Relaxed crystal structures

Sc5Zr2N9 (P4/mmm), relaxed in r2SCAN:
{"group": "P4/mmm", "cell": {"a": 3.175, "c": 19.263}, "sites": [["Sc", "1a", 0, 0, 0], ["Sc", "2h", 0.5, 0.5, 0.1157], ["Sc", "2g", 0, 0, 0.2316], ["Zr", "2h", 0.5, 0.5, 0.351], ["N", "1c", 0.5, 0.5, 0], ["N", "2g", 0, 0, 0.1171], ["N", "2h", 0.5, 0.5, 0.2356], ["N", "2g", 0, 0, 0.3482], ["N", "2h", 0.5, 0.5, 0.4706]]}

Sc7N9 (P4/mmm), relaxed in r2SCAN:
{"group": "P4/mmm", "cell": {"a": 3.159, "c": 19.501}, "sites": [["Sc", "1a", 0, 0, 0], ["Sc", "2h", 0.5, 0.5, 0.1157], ["Sc", "2g", 0, 0, 0.2316], ["Sc", "2h", 0.5, 0.5, 0.3452], ["N", "1c", 0.5, 0.5, 0], ["N", "2g", 0, 0, 0.1156], ["N", "2h", 0.5, 0.5, 0.2318], ["N", "2g", 0, 0, 0.3448], ["N", "2h", 0.5, 0.5, 0.4718]]}

Sc13N15 (P4/mmm), relaxed in r2SCAN:
{"group": "P4/mmm", "cell": {"a": 3.169, "c": 32.998}, "sites": [["Sc", "1a", 0, 0, 0], ["Sc", "2h", 0.5, 0.5, 0.0683], ["Sc", "2g", 0, 0, 0.1366], ["Sc", "2h", 0.5, 0.5, 0.2049], ["Sc", "2g", 0, 0, 0.2732], ["Sc", "2h", 0.5, 0.5, 0.3415], ["Sc", "2g", 0, 0, 0.4085], ["N", "1c", 0.5, 0.5, 0], ["N", "2g", 0, 0, 0.0683], ["N", "2h", 0.5, 0.5, 0.1366], ["N", "2g", 0, 0, 0.2049], ["N", "2h", 0.5, 0.5, 0.2731], ["N", "2g", 0, 0, 0.3416], ["N", "2h", 0.5, 0.5, 0.4083], ["N", "2g", 0, 0, 0.4833]]}

Sc13N15 (P4/nmm), relaxed in r2SCAN:
{"group": "P4/nmm", "origin": 2, "cell": {"a": 3.175, "c": 66.062}, "sites": [["Sc", "2c", 0.25, 0.25, 0.017], ["Sc", "2c", 0.25, 0.25, 0.9489], ["Sc", "2c", 0.25, 0.25, 0.0852], ["Sc", "2c", 0.25, 0.25, 0.8807], ["Sc", "2c", 0.25, 0.25, 0.1533], ["Sc", "2c", 0.25, 0.25, 0.8126], ["Sc", "2c", 0.25, 0.25, 0.2215], ["Sc", "2c", 0.25, 0.25, 0.7444], ["Sc", "2c", 0.25, 0.25, 0.2896], ["Sc", "2c", 0.25, 0.25, 0.6763], ["Sc", "2c", 0.25, 0.25, 0.3578], ["Sc", "2c", 0.25, 0.25, 0.6081], ["Sc", "2c", 0.25, 0.25, 0.4253], ["N", "2c", 0.25, 0.25, 0.983], ["N", "2c", 0.25, 0.25, 0.0511], ["N", "2c", 0.25, 0.25, 0.9148], ["N", "2c", 0.25, 0.25, 0.1193], ["N", "2c", 0.25, 0.25, 0.8467], ["N", "2c", 0.25, 0.25, 0.1874], ["N", "2c", 0.25, 0.25, 0.7785], ["N", "2c", 0.25, 0.25, 0.2556], ["N", "2c", 0.25, 0.25, 0.7104], ["N", "2c", 0.25, 0.25, 0.3237], ["N", "2c", 0.25, 0.25, 0.6423], ["N", "2c", 0.25, 0.25, 0.3919], ["N", "2c", 0.25, 0.25, 0.5748], ["N", "2c", 0.25, 0.25, 0.4627], ["N", "2c", 0.25, 0.25, 0.4793]]}

Sc13N15 (I4mm), relaxed in r2SCAN:
{"group": "I4mm", "cell": {"a": 3.169, "c": 70.076}, "sites": [["Sc", "2a", 0, 0, 0], ["Sc", "2a", 0, 0, 0.0643], ["Sc", "2a", 0, 0, 0.1286], ["Sc", "2a", 0, 0, 0.1924], ["Sc", "2a", 0, 0, 0.9357], ["Sc", "2a", 0, 0, 0.8714], ["Sc", "2a", 0, 0, 0.8079], ["Sc", "2a", 0, 0, 0.5322], ["Sc", "2a", 0, 0, 0.5965], ["Sc", "2a", 0, 0, 0.6608], ["Sc", "2a", 0, 0, 0.4678], ["Sc", "2a", 0, 0, 0.4035], ["Sc", "2a", 0, 0, 0.3392], ["N", "2a", 0, 0, 0.5], ["N", "2a", 0, 0, 0.5643], ["N", "2a", 0, 0, 0.6286], ["N", "2a", 0, 0, 0.6923], ["N", "2a", 0, 0, 0.4357], ["N", "2a", 0, 0, 0.3714], ["N", "2a", 0, 0, 0.3078], ["N", "2a", 0, 0, 0.0322], ["N", "2a", 0, 0, 0.0965], ["N", "2a", 0, 0, 0.1609], ["N", "2a", 0, 0, 0.9679], ["N", "2a", 0, 0, 0.9035], ["N", "2a", 0, 0, 0.8391], ["N", "2a", 0, 0, 0.2276], ["N", "2a", 0, 0, 0.2433]]}
